Relaxed structures: Y2AgNi3Ge4

In Y2AgNi3Ge4, one Ge atom in 12 (site 2 of 3) was replaced by Al, Si or Zn. All runs used one cell of 30 atoms, in which the atoms and the lattice relaxed.

Y2AgNi3Ge4 (C222), relaxed in PBEsol:
{"group": "C222", "cell": {"a": 5.757, "b": 5.79, "c": 9.777}, "sites": [["Ag", "2b", 0, 0.5, 0], ["Ge", "2c", 0, 0.5, 0.5], ["Ge", "2d", 0, 0, 0.5], ["Ge", "4k", 0.25, 0.25, 0.1477], ["Ni", "2a", 0, 0, 0], ["Ni", "4k", 0.25, 0.25, 0.382], ["Y", "4k", 0.25, 0.25, 0.7418]]}

Al substituting for Ge (site 2 of 3) in Y2AgNi3Ge4 (C222), 1 in 12, relaxed in PBEsol:
{"group": "C222", "cell": {"a": 5.764, "b": 17.243, "c": 9.837}, "sites": [["Ag", "2b", 0, 0.5, 0], ["Ag", "4g", 0, 0.1685, 0], ["Al", "2d", 0, 0, 0.5], ["Ge", "2c", 0, 0.5, 0.5], ["Ge", "4h", 0, 0.1626, 0.5], ["Ge", "4h", 0, 0.3341, 0.5], ["Ge", "4k", 0.25, 0.25, 0.151], ["Ge", "8l", 0.2475, 0.0833, 0.8539], ["Ni", "2a", 0, 0, 0], ["Ni", "4g", 0, 0.3331, 0], ["Ni", "4k", 0.25, 0.25, 0.385], ["Ni", "8l", 0.2454, 0.4167, 0.6226], ["Y", "4k", 0.25, 0.25, 0.7392], ["Y", "8l", 0.2479, 0.4161, 0.2553]]}

Si substituting for Ge (site 2 of 3) in Y2AgNi3Ge4 (C222), 1 in 12, relaxed in PBEsol:
{"group": "C222", "cell": {"a": 5.773, "b": 17.225, "c": 9.774}, "sites": [["Ag", "2b", 0, 0.5, 0], ["Ag", "4g", 0, 0.1669, 0], ["Ge", "2c", 0, 0.5, 0.5], ["Ge", "4h", 0, 0.1655, 0.5], ["Ge", "4h", 0, 0.3348, 0.5], ["Ge", "4k", 0.25, 0.25, 0.1489], ["Ge", "8l", 0.2499, 0.0833, 0.8517], ["Ni", "2a", 0, 0, 0], ["Ni", "4g", 0, 0.3332, 0], ["Ni", "4k", 0.25, 0.25, 0.3835], ["Ni", "8l", 0.2449, 0.0811, 0.617], ["Si", "2d", 0, 0, 0.5], ["Y", "4k", 0.25, 0.25, 0.7404], ["Y", "8l", 0.2495, 0.0831, 0.2589]]}

Zn substituting for Ge (site 2 of 3) in Y2AgNi3Ge4 (C222), 1 in 12, relaxed in PBEsol:
{"group": "C222", "cell": {"a": 5.77, "b": 17.262, "c": 9.807}, "sites": [["Ag", "2b", 0, 0.5, 0], ["Ag", "4g", 0, 0.1677, 0], ["Ge", "2c", 0, 0.5, 0.5], ["Ge", "4h", 0, 0.1629, 0.5], ["Ge", "4h", 0, 0.3327, 0.5], ["Ge", "4k", 0.25, 0.25, 0.1497], ["Ge", "8l", 0.2481, 0.0831, 0.853], ["Ni", "2a", 0, 0, 0], ["Ni", "4g", 0, 0.3335, 0], ["Ni", "4k", 0.25, 0.25, 0.3837], ["Ni", "8l", 0.243, 0.4158, 0.6216], ["Y", "4k", 0.25, 0.25, 0.7407], ["Y", "8l", 0.2489, 0.4163, 0.2568], ["Zn", "2d", 0, 0, 0.5]]}
